Relaxed surfaces of La5Si4 (Pnma)

Miller indices refer to the conventional cell with roughly a = 8.1 Å, b = 15.4 Å, c = 8.2 Å. A slab's termination, or an adsorbate's site, needn't be the most stable one. Unless it was free, the lattice is the bulk crystal's, which may come from another functional.

A (031) slab (60 La and 48 Si atoms, net moment 17 μB), relaxed in r2SCAN with the first 40 atoms held:
108
Lattice="8.079 0 0 0 28.962 0 0 0 28.8129" pbc="T T F"
La 3.811 12.111 12.179
La 0.229 26.592 12.179
La 7.85 3.734 12.274
La 4.268 18.215 12.274
La 7.85 13.066 12.783
La 4.268 27.547 12.783
Si 3.223 8.978 12.894
Si 0.817 23.459 12.894
Si 1.827 0.498 12.956
Si 2.212 14.979 12.956
La 6.296 9.632 13.307
La 5.822 24.113 13.307
La 4.952 6.178 13.633
La 7.167 20.659 13.633
Si 1.49 10.483 13.844
Si 2.55 24.964 13.844
Si 2.212 4.711 13.927
Si 1.827 19.192 13.927
La 7.167 0.863 14.406
La 0.912 7.401 14.406
La 4.952 15.344 14.406
La 3.127 21.882 14.406
Si 5.867 3.552 14.886
Si 6.252 18.033 14.886
Si 5.529 12.262 14.968
Si 6.589 26.743 14.968
La 3.127 2.086 15.179
La 0.912 16.567 15.179
La 2.257 13.113 15.506
La 1.783 27.594 15.506
Si 6.252 7.766 15.857
Si 7.262 13.766 15.919
Si 5.867 22.247 15.857
Si 4.856 28.247 15.919
La 3.811 9.678 16.03
La 0.229 24.159 16.03
La 0.229 4.53 16.539
La 3.811 19.011 16.539
La 7.85 10.634 16.633
La 4.268 25.115 16.633
La 3.885 5.079 8.022
La 0.154 19.56 8.022
Si 2.51 7.598 8.595
Si 1.53 22.079 8.595
La 0.008 5.971 8.66
La 4.032 20.452 8.66
Si 3.576 2.167 8.822
Si 0.463 16.648 8.822
La 6.609 2.751 8.942
La 5.51 17.232 8.942
La 6.914 13.971 8.958
La 5.204 28.452 8.958
Si 1.662 3.492 9.604
Si 2.377 17.973 9.604
La 1.361 0.374 9.998
La 2.679 14.855 9.998
La 5.016 8.573 10.081
Si 0.906 12.336 10.11
La 7.102 23.054 10.081
Si 3.133 26.817 10.11
Si 6.702 11.315 10.525
Si 5.416 25.796 10.525
Si 5.636 5.371 10.585
Si 6.482 19.852 10.585
La 1.056 9.438 10.668
La 2.983 23.919 10.668
Si 6.503 0.824 11.329
La 2.414 6.182 11.256
Si 5.615 15.305 11.329
La 1.626 20.663 11.256
Si 7.309 6.918 11.519
Si 4.81 21.399 11.519
La 3.981 2.692 11.778
La 0.059 17.173 11.778
La 4.098 5.572 17.035
La 8.02 20.053 17.035
Si 0.77 1.346 17.294
Si 3.269 15.827 17.294
Si 1.576 7.439 17.484
Si 2.464 21.92 17.484
La 5.665 2.082 17.556
La 6.453 16.563 17.556
La 5.096 13.306 18.145
La 7.023 27.787 18.145
Si 2.443 2.893 18.228
Si 1.597 17.374 18.228
Si 2.663 11.43 18.288
Si 1.377 25.911 18.288
Si 4.946 10.409 18.703
La 0.977 14.172 18.732
Si 7.173 24.89 18.703
La 3.063 28.653 18.732
La 6.718 7.89 18.814
La 5.4 22.371 18.814
Si 6.417 4.772 19.209
Si 5.702 19.253 19.209
La 1.47 5.513 19.871
La 2.875 8.774 19.854
La 2.569 19.994 19.871
La 1.165 23.255 19.854
Si 4.503 6.097 19.991
Si 7.616 20.578 19.991
Si 5.569 0.666 20.218
La 8.071 2.293 20.152
Si 6.549 15.147 20.218
La 4.047 16.774 20.152
La 4.194 3.185 20.791
La 7.925 17.666 20.791

A (101) slab (40 La and 32 Si atoms, net moment 4.2 μB), relaxed in r2SCAN:
72
Lattice="11.4838 0 0 0 15.4705 0 0 0 27.0757" pbc="T T F"
Si 4.819 11.603 8.188
La 2.639 9.637 9.018
La 2.639 13.569 9.018
La 6.606 9.348 9.059
Si 11.408 11.603 9.135
La 6.606 13.857 9.059
La 1.17 1.331 9.204
La 4.064 3.868 9.182
La 9.953 3.868 9.199
La 1.17 6.404 9.204
Si 9.031 11.603 9.216
Si 4.245 0.702 9.345
Si 9.646 0.918 9.282
Si 9.646 6.817 9.282
Si 4.245 7.033 9.345
La 6.992 1.686 10.415
La 6.992 6.049 10.415
Si 4.539 11.603 10.551
La 10.142 9.307 10.846
La 10.142 13.899 10.846
Si 1.187 3.868 10.967
Si 1.453 8.414 11.721
Si 1.453 14.791 11.721
La 1.395 11.603 11.907
La 7.452 11.603 11.94
Si 7.363 8.499 12.085
Si 7.363 14.707 12.085
La 3.275 1.775 12.233
La 3.275 5.96 12.233
Si 5.751 3.868 12.31
Si 8.27 3.868 12.336
La 10.616 1.643 12.373
La 10.616 6.092 12.373
La 4.483 9.328 12.729
La 4.483 13.877 12.729
Si 1.213 3.868 13.442
Si 10.271 11.603 13.634
La 7 1.593 14.346
La 7 6.142 14.346
La 0.867 9.378 14.703
Si 3.214 11.603 14.74
La 0.867 13.827 14.703
La 8.209 9.511 14.843
Si 5.733 11.603 14.765
La 8.209 13.695 14.843
Si 4.121 0.764 14.991
Si 4.121 6.971 14.991
La 4.031 3.868 15.135
La 10.089 3.868 15.169
Si 10.031 0.679 15.355
Si 10.031 7.056 15.355
Si 10.297 11.603 16.109
La 1.342 1.571 16.23
La 1.342 6.164 16.23
Si 6.945 3.868 16.524
La 4.492 9.421 16.66
La 4.492 13.785 16.66
Si 7.239 8.438 17.731
Si 7.239 14.768 17.731
Si 1.837 8.653 17.794
Si 1.837 14.552 17.794
Si 0.076 3.868 17.94
Si 2.452 3.868 17.859
La 10.314 9.066 17.871
La 1.531 11.603 17.876
La 7.42 11.603 17.893
La 10.314 14.14 17.871
La 4.878 1.613 18.017
La 4.878 6.122 18.017
La 8.845 1.902 18.058
La 8.845 5.834 18.058
Si 6.665 3.868 18.888

A (011) slab (40 La and 32 Si atoms, net moment 7.9 μB), relaxed in r2SCAN with the first 28 atoms held:
72
Lattice="8.079 0 0 0 17.4912 0 0 0 29.3221" pbc="T T F"
Si 1.827 4.414 12.319
La 3.811 7.033 12.342
Si 2.212 13.16 12.319
La 0.229 15.778 12.342
Si 6.589 1.056 12.71
Si 5.529 9.801 12.71
La 7.85 7.56 13.341
La 4.268 16.305 13.341
La 1.783 1.525 13.6
La 2.257 10.271 13.6
La 7.167 4.007 13.759
La 4.952 12.753 13.759
Si 4.856 1.886 14.284
Si 7.262 10.632 14.284
La 3.127 4.683 15.038
La 0.912 13.428 15.038
Si 2.212 7.583 15.261
Si 1.827 16.329 15.261
Si 5.867 6.1 15.515
Si 6.252 14.846 15.515
La 7.167 0.255 15.738
La 4.952 9.001 15.738
Si 0.817 3.052 16.493
Si 3.223 11.797 16.493
La 3.127 0.93 17.018
La 0.912 9.676 17.018
La 5.822 3.412 17.177
La 6.296 12.158 17.177
La 2.715 0.704 7.813
La 1.325 9.45 7.813
Si 5.042 2.441 8.433
La 5.031 5.493 8.403
Si 7.076 11.187 8.433
La 7.088 14.238 8.403
Si 2.86 3.532 8.578
Si 1.179 12.277 8.578
Si 3.412 8.084 9.463
Si 0.628 16.83 9.463
La 1.212 5.859 9.765
La 6.418 8.482 9.837
La 2.827 14.605 9.765
La 5.701 17.228 9.837
La 0.075 2.42 10.27
La 3.964 11.166 10.27
Si 2.501 0.071 10.851
Si 1.538 8.816 10.851
Si 6.379 5.501 11.072
Si 5.739 14.247 11.072
La 4.247 2.883 11.313
La 7.872 11.628 11.313
La 0.265 6.112 17.412
La 3.775 14.858 17.412
Si 2.545 3.891 18.069
Si 1.495 12.637 18.069
La 4.186 6.728 18.239
La 7.933 15.473 18.239
Si 5.94 0.548 18.546
Si 6.178 9.293 18.546
La 0.386 2.007 19.47
La 3.654 10.752 19.47
Si 1.629 8.233 19.702
Si 2.41 16.979 19.702
Si 6.858 4.755 19.803
Si 5.26 13.501 19.803
La 4.153 2.431 20.28
La 7.965 11.177 20.28
La 1.939 5.447 20.839
La 6.916 7.591 20.804
La 2.1 14.192 20.839
La 5.203 16.337 20.804
Si 4.844 5.294 20.878
Si 7.274 14.04 20.878

A (131) slab (60 La and 48 Si atoms, net moment 8.1 μB), relaxed in r2SCAN:
108
Lattice="11.4838 0 0 5.5674 23.1523 0 0 0 27.0154" pbc="T T F"
La 9.438 18.419 8.045
La 15.723 18.447 8.004
La 12.342 3.725 8.13
La 8.028 3.939 8.099
La 8.867 14.906 8.439
La 4.742 14.891 8.466
La 9.844 9.157 8.59
Si 10.304 5.932 8.716
Si 7.339 1.265 9.134
Si 6.787 17.239 9.117
Si 1.538 0.91 9.236
La 4.437 2.053 9.306
Si 9.586 12.192 9.33
Si 4.018 12.224 9.47
La 12.527 12.937 9.525
La 6.823 20.648 9.509
Si 3.194 4.916 9.706
Si 5.611 5.018 9.669
La 4.555 7.956 9.803
Si 11.282 16.261 9.807
Si 13.87 16.273 9.851
Si 15.3 20.551 9.932
Si 12.497 9.604 10.018
La 12.609 19.122 10.145
Si 9.882 20.503 10.066
La 10.139 0.675 10.205
Si 10.281 4.096 10.306
Si 7.367 9.084 10.298
La 6.801 11.976 10.64
Si 6.801 15.364 10.725
La 12.314 6.751 10.988
La 8.205 6.372 11.086
La 8.863 17.749 11.393
La 7.406 2.988 11.541
La 12.116 22.471 11.535
La 1.452 2.977 11.553
La 4.709 17.728 11.56
La 9.716 14.135 11.739
La 3.929 14.151 11.798
La 8.104 22.559 11.765
La 10.365 10.46 12.008
La 2.995 10.684 11.99
Si 4.578 1.68 12.493
La 4.379 5.009 12.548
Si 6.969 19.761 12.752
Si 3.889 7.962 12.866
Si 12.441 12.977 12.878
La 12.543 16.253 12.874
Si 12.95 19.535 13.026
La 15.71 21.062 12.985
Si 9.955 7.631 13.232
Si 8.99 0.806 13.319
Si 11.437 0.788 13.327
La 6.776 8.855 13.307
La 10.275 3.96 13.709
Si 5.615 12.027 13.688
Si 8.061 12.008 13.697
Si 7.097 5.183 13.783
La 6.909 14.905 14.03
Si 9.669 16.432 13.989
Si 1.679 4.853 14.149
La 10.075 19.714 14.141
Si 10.178 22.99 14.137
Si 4.166 16.206 14.264
La 12.672 7.805 14.468
Si 12.473 11.135 14.522
La 2.572 2.131 15.025
La 6.686 2.354 15.007
La 7.206 21.816 15.217
La 14.515 13.408 15.25
La 12.902 21.832 15.276
La 4.115 9.838 15.462
La 9.645 9.827 15.475
La 10.503 13.496 15.48
La 6.426 18.239 15.455
La 13.756 18.218 15.623
La 8.846 6.443 15.929
La 4.737 6.064 16.027
Si 15.818 20.603 16.29
La 10.251 0.839 16.376
Si 9.685 3.731 16.718
Si 6.77 8.719 16.709
La 6.912 12.14 16.81
Si 12.737 15.464 16.949
La 10.009 16.845 16.871
Si 4.555 3.21 16.998
Si 7.318 15.416 17.084
La 12.496 4.859 17.212
Si 8.748 19.694 17.165
Si 11.336 19.706 17.209
Si 11.441 7.797 17.346
Si 2.374 7.899 17.309
Si 1.549 0.59 17.545
La 4.311 15.319 17.507
La 10.092 23.03 17.491
Si 7.465 0.623 17.685
La 12.614 10.762 17.71
Si 4.029 11.905 17.779
Si 9.712 11.55 17.881
Si 15.832 18.728 17.898
Si 6.747 6.882 18.299
La 7.207 3.658 18.425
La 6.393 21.076 18.549
La 13.752 21.061 18.577
La 9.023 8.876 18.917
La 4.709 9.09 18.885
La 6.895 17.52 19.011
La 13.181 17.548 18.97
